Relaxed surfaces of Mo13C10 (Immm)

Miller indices refer to the conventional cell with roughly a = 2.9 Å, b = 2.9 Å, c = 59.5 Å. A slab's termination, or an adsorbate's site, needn't be the most stable one. Unless it was free, the lattice is the bulk crystal's, which may come from another functional.

A (001) slab with H added as an adsorbate (C50HMo65), relaxed in r2SCAN with the first 60 atoms held:
116
Lattice="-5.7796 2.9558 0 -2.8898 -5.9116 0 0 0 42.4467" pbc="T T F"
C -5.78 -2.956 5.998
C -2.89 -2.956 5.998
C -5.78 0 5.998
C -2.89 0 5.998
C 0 0 5.998
Mo -4.335 -4.434 6.342
Mo -7.224 -1.478 6.342
Mo -4.335 -1.478 6.342
Mo -1.445 -1.478 6.342
Mo -4.335 1.478 6.342
Mo -5.78 -2.956 8.197
Mo -2.89 -2.956 8.197
Mo -5.78 0 8.197
Mo -2.89 0 8.197
Mo 0 0 8.197
Mo -4.335 -4.434 10.088
Mo -7.224 -1.478 10.088
Mo -4.335 -1.478 10.088
Mo -1.445 -1.478 10.088
Mo -4.335 1.478 10.088
C -5.78 -2.956 10.783
C -2.89 -2.956 10.783
C -5.78 0 10.783
C -2.89 0 10.783
C 0 0 10.783
Mo -7.224 -2.956 12.513
Mo -4.335 -2.956 12.513
Mo -1.445 -2.956 12.513
Mo -4.335 0 12.513
Mo -1.445 0 12.513
C -2.89 -4.434 13.333
C -5.78 -1.478 13.333
C -2.89 -1.478 13.333
C -5.78 1.478 13.333
C -2.89 1.478 13.333
Mo -4.335 -4.434 15.006
Mo -7.224 -1.478 15.006
Mo -4.335 -1.478 15.006
Mo -1.445 -1.478 15.006
Mo -4.335 1.478 15.006
C -5.78 -2.956 15.832
C -2.89 -2.956 15.832
C -5.78 0 15.832
C -2.89 0 15.832
C 0 0 15.832
Mo -7.224 -2.956 17.493
Mo -4.335 -2.956 17.493
Mo -1.445 -2.956 17.493
Mo -4.335 0 17.493
Mo -1.445 0 17.493
C -2.89 -4.434 18.323
C -5.78 -1.478 18.323
C -2.89 -1.478 18.323
C -5.78 1.478 18.323
C -2.89 1.478 18.323
Mo -4.335 -4.434 19.973
Mo -7.224 -1.478 19.973
Mo -4.335 -1.478 19.973
Mo -1.445 -1.478 19.973
Mo -4.335 1.478 19.973
C -2.89 -4.434 21.626
C -5.78 -1.478 21.626
C -2.89 -1.478 21.626
C -5.78 1.478 21.626
C -2.89 1.478 21.626
Mo -7.224 -2.956 22.457
Mo -4.335 -2.956 22.457
Mo -1.445 -2.956 22.457
Mo -4.335 0 22.457
Mo -1.445 0 22.457
C -5.78 -2.956 24.117
C -2.89 -2.956 24.118
C -5.779 0 24.118
C -2.89 0 24.117
C 0 0 24.118
Mo -4.334 -4.434 24.947
Mo -7.225 -1.478 24.947
Mo -4.335 -1.478 24.945
Mo -1.445 -1.478 24.947
Mo -4.335 1.478 24.947
C -2.89 -4.436 26.622
C -5.781 -1.479 26.618
C -2.888 -1.477 26.618
C -5.78 1.48 26.622
C -2.89 1.478 26.618
Mo -7.222 -2.956 27.446
Mo -4.335 -2.956 27.441
Mo -1.445 -2.956 27.442
Mo -4.334 0 27.441
Mo -1.447 0 27.446
C -5.779 -2.956 29.169
C -2.889 -2.956 29.17
C -5.78 0 29.17
C -2.891 0 29.169
C 0 0 29.206
Mo -4.336 -4.432 29.869
Mo -7.222 -1.477 29.87
Mo -4.335 -1.478 29.859
Mo -1.447 -1.479 29.87
Mo -4.333 1.476 29.869
Mo 0 0 31.725
Mo -5.767 -2.964 31.755
Mo -2.887 -2.937 31.751
Mo -5.783 -0.019 31.751
Mo -2.903 0.008 31.755
Mo -4.345 -4.418 33.598
Mo -7.215 -1.467 33.593
Mo -4.335 -1.478 33.617
Mo -1.455 -1.489 33.593
Mo -4.325 1.463 33.598
C -5.78 -2.965 33.956
C -2.881 -2.953 33.952
C -5.788 -0.003 33.952
C -2.89 0.009 33.956
C 0 0 34.23
H 0 0 35.336

A (001) slab with H added as an adsorbate (C50HMo65), relaxed in r2SCAN with the first 60 atoms held:
116
Lattice="-5.7796 2.9558 0 -2.8898 -5.9116 0 0 0 42.4467" pbc="T T F"
C -5.78 -2.956 5.998
C -2.89 -2.956 5.998
C -5.78 0 5.998
C -2.89 0 5.998
C 0 0 5.998
Mo -4.335 -4.434 6.342
Mo -7.224 -1.478 6.342
Mo -4.335 -1.478 6.342
Mo -1.445 -1.478 6.342
Mo -4.335 1.478 6.342
Mo -5.78 -2.956 8.197
Mo -2.89 -2.956 8.197
Mo -5.78 0 8.197
Mo -2.89 0 8.197
Mo 0 0 8.197
Mo -4.335 -4.434 10.088
Mo -7.224 -1.478 10.088
Mo -4.335 -1.478 10.088
Mo -1.445 -1.478 10.088
Mo -4.335 1.478 10.088
C -5.78 -2.956 10.783
C -2.89 -2.956 10.783
C -5.78 0 10.783
C -2.89 0 10.783
C 0 0 10.783
Mo -7.224 -2.956 12.513
Mo -4.335 -2.956 12.513
Mo -1.445 -2.956 12.513
Mo -4.335 0 12.513
Mo -1.445 0 12.513
C -2.89 -4.434 13.333
C -5.78 -1.478 13.333
C -2.89 -1.478 13.333
C -5.78 1.478 13.333
C -2.89 1.478 13.333
Mo -4.335 -4.434 15.006
Mo -7.224 -1.478 15.006
Mo -4.335 -1.478 15.006
Mo -1.445 -1.478 15.006
Mo -4.335 1.478 15.006
C -5.78 -2.956 15.832
C -2.89 -2.956 15.832
C -5.78 0 15.832
C -2.89 0 15.832
C 0 0 15.832
Mo -7.224 -2.956 17.493
Mo -4.335 -2.956 17.493
Mo -1.445 -2.956 17.493
Mo -4.335 0 17.493
Mo -1.445 0 17.493
C -2.89 -4.434 18.323
C -5.78 -1.478 18.323
C -2.89 -1.478 18.323
C -5.78 1.478 18.323
C -2.89 1.478 18.323
Mo -4.335 -4.434 19.973
Mo -7.224 -1.478 19.973
Mo -4.335 -1.478 19.973
Mo -1.445 -1.478 19.973
Mo -4.335 1.478 19.973
C -2.89 -4.434 21.625
C -5.78 -1.478 21.625
C -2.89 -1.478 21.625
C -5.78 1.478 21.625
C -2.89 1.478 21.625
Mo -7.224 -2.956 22.456
Mo -4.335 -2.956 22.455
Mo -1.445 -2.956 22.456
Mo -4.335 0 22.456
Mo -1.445 0 22.456
C -5.78 -2.956 24.116
C -2.89 -2.956 24.116
C -5.78 0 24.116
C -2.89 0 24.116
C 0 0 24.116
Mo -4.335 -4.434 24.944
Mo -7.224 -1.478 24.944
Mo -4.335 -1.478 24.944
Mo -1.445 -1.478 24.944
Mo -4.335 1.478 24.944
C -2.89 -4.435 26.617
C -5.78 -1.477 26.617
C -2.89 -1.478 26.616
C -5.78 1.478 26.617
C -2.889 1.478 26.616
Mo -7.224 -2.956 27.437
Mo -4.335 -2.956 27.437
Mo -1.445 -2.956 27.437
Mo -4.335 0 27.435
Mo -1.445 0 27.435
C -5.778 -2.952 29.166
C -2.891 -2.959 29.166
C -5.781 0.001 29.168
C -2.89 0 29.164
C -5.778 2.955 29.168
Mo -4.338 -4.435 29.859
Mo -7.224 -1.478 29.868
Mo -4.332 -1.477 29.859
Mo -1.448 -1.474 29.857
Mo -4.332 1.474 29.857
Mo -5.774 -2.961 31.742
Mo -2.895 -2.951 31.742
Mo -5.775 0.007 31.737
Mo -0.004 -0.007 31.737
Mo -2.89 0 31.779
Mo -4.341 -4.43 33.634
Mo -4.328 -1.482 33.634
Mo -1.441 -1.468 33.633
Mo -4.338 1.468 33.633
Mo -7.224 -1.478 33.717
C -5.768 -2.964 33.924
C -2.902 -2.947 33.924
C -5.774 0.014 33.921
C -5.785 2.942 33.921
C -2.89 0 34.002
H -7.224 -1.478 35.428

A (001) slab with CO added as an adsorbate (C51Mo65O), relaxed in r2SCAN with the first 60 atoms held:
117
Lattice="-5.7796 2.9558 0 -2.8898 -5.9116 0 0 0 42.4467" pbc="T T F"
C -5.78 -2.956 5.998
C -2.89 -2.956 5.998
C -5.78 0 5.998
C -2.89 0 5.998
C 0 0 5.998
Mo -4.335 -4.434 6.342
Mo -7.224 -1.478 6.342
Mo -4.335 -1.478 6.342
Mo -1.445 -1.478 6.342
Mo -4.335 1.478 6.342
Mo -5.78 -2.956 8.197
Mo -2.89 -2.956 8.197
Mo -5.78 0 8.197
Mo -2.89 0 8.197
Mo 0 0 8.197
Mo -4.335 -4.434 10.088
Mo -7.224 -1.478 10.088
Mo -4.335 -1.478 10.088
Mo -1.445 -1.478 10.088
Mo -4.335 1.478 10.088
C -5.78 -2.956 10.783
C -2.89 -2.956 10.783
C -5.78 0 10.783
C -2.89 0 10.783
C 0 0 10.783
Mo -7.224 -2.956 12.513
Mo -4.335 -2.956 12.513
Mo -1.445 -2.956 12.513
Mo -4.335 0 12.513
Mo -1.445 0 12.513
C -2.89 -4.434 13.333
C -5.78 -1.478 13.333
C -2.89 -1.478 13.333
C -5.78 1.478 13.333
C -2.89 1.478 13.333
Mo -4.335 -4.434 15.006
Mo -7.224 -1.478 15.006
Mo -4.335 -1.478 15.006
Mo -1.445 -1.478 15.006
Mo -4.335 1.478 15.006
C -5.78 -2.956 15.832
C -2.89 -2.956 15.832
C -5.78 0 15.832
C -2.89 0 15.832
C 0 0 15.832
Mo -7.224 -2.956 17.493
Mo -4.335 -2.956 17.493
Mo -1.445 -2.956 17.493
Mo -4.335 0 17.493
Mo -1.445 0 17.493
C -2.89 -4.434 18.323
C -5.78 -1.478 18.323
C -2.89 -1.478 18.323
C -5.78 1.478 18.323
C -2.89 1.478 18.323
Mo -4.335 -4.434 19.973
Mo -7.224 -1.478 19.973
Mo -4.335 -1.478 19.973
Mo -1.445 -1.478 19.973
Mo -4.335 1.478 19.973
C -2.89 -4.434 21.625
C -5.779 -1.478 21.625
C -2.89 -1.478 21.625
C -5.78 1.478 21.625
C -2.89 1.478 21.625
Mo -7.224 -2.956 22.456
Mo -4.335 -2.956 22.456
Mo -1.445 -2.956 22.456
Mo -4.335 0 22.456
Mo -1.445 0 22.456
C -5.779 -2.956 24.116
C -2.889 -2.956 24.116
C -5.779 0 24.116
C -2.89 0 24.116
C 0 0 24.116
Mo -4.334 -4.434 24.945
Mo -7.224 -1.478 24.945
Mo -4.334 -1.478 24.945
Mo -1.444 -1.478 24.945
Mo -4.334 1.478 24.945
C -2.888 -4.434 26.617
C -5.779 -1.477 26.618
C -2.889 -1.478 26.617
C -5.778 1.476 26.618
C -2.889 1.477 26.617
Mo -7.223 -2.956 27.439
Mo -4.333 -2.956 27.437
Mo -7.223 0 27.439
Mo -4.333 0 27.439
Mo -1.444 0 27.437
C -8.666 -2.955 29.166
C -5.778 -2.957 29.166
C -2.888 -2.956 29.166
C -5.778 -0.001 29.171
C -2.887 -0.001 29.166
Mo -4.332 -4.434 29.859
Mo -7.223 -1.477 29.865
Mo -4.333 -1.48 29.864
Mo -1.442 -1.476 29.864
Mo -4.332 1.475 29.865
Mo -2.893 -5.901 31.763
Mo -5.772 -2.967 31.763
Mo -2.898 -2.963 31.763
Mo -5.777 -0.001 31.771
Mo -2.876 0.005 31.762
Mo -7.213 -1.477 33.614
Mo -4.332 -1.469 33.614
Mo -1.44 -1.488 33.614
Mo -4.338 1.474 33.616
Mo -4.331 -4.435 33.748
C -5.795 -2.938 33.94
C -2.871 -2.936 33.941
C -2.901 -0.022 33.942
C -5.757 2.937 33.939
C -5.776 -0.001 33.988
C -4.32 -4.435 35.815
O -4.308 -4.434 36.952

A (001) slab with CO added as an adsorbate (C51Mo65O), relaxed in r2SCAN with the first 60 atoms held:
117
Lattice="-5.7796 2.9558 0 -2.8898 -5.9116 0 0 0 42.4467" pbc="T T F"
C -5.78 -2.956 5.998
C -2.89 -2.956 5.998
C -5.78 0 5.998
C -2.89 0 5.998
C 0 0 5.998
Mo -4.335 -4.434 6.342
Mo -7.224 -1.478 6.342
Mo -4.335 -1.478 6.342
Mo -1.445 -1.478 6.342
Mo -4.335 1.478 6.342
Mo -5.78 -2.956 8.197
Mo -2.89 -2.956 8.197
Mo -5.78 0 8.197
Mo -2.89 0 8.197
Mo 0 0 8.197
Mo -4.335 -4.434 10.088
Mo -7.224 -1.478 10.088
Mo -4.335 -1.478 10.088
Mo -1.445 -1.478 10.088
Mo -4.335 1.478 10.088
C -5.78 -2.956 10.783
C -2.89 -2.956 10.783
C -5.78 0 10.783
C -2.89 0 10.783
C 0 0 10.783
Mo -7.224 -2.956 12.513
Mo -4.335 -2.956 12.513
Mo -1.445 -2.956 12.513
Mo -4.335 0 12.513
Mo -1.445 0 12.513
C -2.89 -4.434 13.333
C -5.78 -1.478 13.333
C -2.89 -1.478 13.333
C -5.78 1.478 13.333
C -2.89 1.478 13.333
Mo -4.335 -4.434 15.006
Mo -7.224 -1.478 15.006
Mo -4.335 -1.478 15.006
Mo -1.445 -1.478 15.006
Mo -4.335 1.478 15.006
C -5.78 -2.956 15.832
C -2.89 -2.956 15.832
C -5.78 0 15.832
C -2.89 0 15.832
C 0 0 15.832
Mo -7.224 -2.956 17.493
Mo -4.335 -2.956 17.493
Mo -1.445 -2.956 17.493
Mo -4.335 0 17.493
Mo -1.445 0 17.493
C -2.89 -4.434 18.323
C -5.78 -1.478 18.323
C -2.89 -1.478 18.323
C -5.78 1.478 18.323
C -2.89 1.478 18.323
Mo -4.335 -4.434 19.973
Mo -7.224 -1.478 19.973
Mo -4.335 -1.478 19.973
Mo -1.445 -1.478 19.973
Mo -4.335 1.478 19.973
C -2.89 -4.434 21.625
C -5.779 -1.478 21.625
C -2.89 -1.478 21.625
C -5.779 1.478 21.625
C -2.89 1.478 21.625
Mo -7.224 -2.956 22.456
Mo -4.334 -2.956 22.456
Mo -1.445 -2.956 22.456
Mo -4.334 0 22.456
Mo -1.444 0 22.456
C -5.779 -2.955 24.117
C -2.889 -2.955 24.117
C -5.779 0 24.117
C -2.889 0 24.117
C 0.001 0 24.117
Mo -4.334 -4.433 24.945
Mo -7.224 -1.477 24.945
Mo -4.334 -1.477 24.945
Mo -1.444 -1.477 24.945
Mo -4.334 1.478 24.945
C -5.779 -4.433 26.618
C -2.889 -4.433 26.618
C -5.779 -1.477 26.618
C -2.889 -1.477 26.618
C -5.779 1.479 26.618
Mo -7.223 -2.955 27.439
Mo -4.334 -2.955 27.439
Mo -1.444 -2.955 27.439
Mo -4.334 0.001 27.439
Mo -1.444 0.001 27.439
C -2.889 -5.911 29.169
C -5.778 -2.955 29.169
C -2.889 -2.955 29.169
C -5.778 0.001 29.169
C -2.889 0.001 29.17
Mo -4.333 -4.433 29.863
Mo -7.223 -1.477 29.862
Mo -4.334 -1.477 29.863
Mo -1.444 -1.477 29.863
Mo -4.333 1.479 29.863
Mo -8.667 -2.954 31.758
Mo -5.779 -2.953 31.757
Mo -2.888 -2.956 31.756
Mo -5.779 0.001 31.755
Mo -2.888 0.001 31.756
Mo -4.333 -4.433 33.613
Mo -7.223 -1.476 33.62
Mo -4.333 -1.476 33.612
Mo -1.443 -1.476 33.613
Mo -4.333 1.479 33.612
C -5.776 -2.955 33.959
C -2.889 -2.953 33.956
C -5.777 0.003 33.951
C -2.889 0.002 33.961
C 0.001 0 33.961
O -7.199 -1.467 36.848
C -7.493 -2.087 37.743
